Relaxed structures from a DFT study of the gas-phase reaction HfCpCl3 + cyclo[NHSiH2NHSiH2] → Hf(NHSiH2NHSiH2Cl)CpCl2; second reactant: a molecular model of a silazane ring of two Si, surface modeled: silicon nitride

They can include metastable forms and fragments. Learned potentials proposed many of the starting structures.

A free molecule (5 C, 3 Cl, 11 H, 1 Hf, 2 N and 2 Si atoms, singlet), relaxed in ωB97X-D3(BJ):
24
pbc="F F F"
Hf -0.227 0.269 0.387
C -0.014 1.828 2.339
H -0.406 2.837 2.225
C 1.293 1.404 2.007
H 2.088 2.035 1.61
C 1.383 0.01 2.283
H 2.259 -0.621 2.135
C 0.131 -0.42 2.77
H -0.133 -1.44 3.045
C -0.744 0.698 2.783
H -1.793 0.687 3.081
Cl -1.457 2.217 -0.373
Cl -1.613 -1.716 0.547
N 1.549 0.008 -0.64
H 2.502 0.068 -0.322
Si 1.111 -0.262 -2.259
H 1.465 -1.594 -2.812
H 1.516 0.789 -3.226
N -0.636 -0.203 -1.99
H -1.049 0.676 -2.294
Si -1.618 -1.555 -2.503
H -3.02 -1.387 -2.099
H -0.976 -2.82 -2.123
Cl -1.614 -1.509 -4.573

The reactants' complex (5 C, 3 Cl, 11 H, 1 Hf, 2 N and 2 Si atoms, singlet), relaxed in ωB97X-D3(BJ):
24
pbc="F F F"
Hf -0.224 -0.028 -0.567
C -1.637 0.208 -2.617
H -1.77 1.208 -3.028
C -0.614 -0.701 -2.951
H 0.191 -0.529 -3.663
C -0.78 -1.866 -2.152
H -0.13 -2.741 -2.152
C -1.942 -1.687 -1.362
H -2.336 -2.397 -0.638
C -2.454 -0.396 -1.619
H -3.318 0.064 -1.138
Cl -0.601 -1.42 1.357
Cl -1.138 2.211 -0.296
Cl 2.026 -0.297 -1.447
N 1.153 0.998 1.006
H 1.543 1.756 0.453
Si 2.387 0.024 1.865
H 3.739 0.583 1.618
H 2.393 -1.423 1.589
N 1.633 0.524 3.337
H 1.721 0.196 4.282
Si 0.458 1.531 2.569
H 0.656 2.991 2.746
H -0.956 1.192 2.808
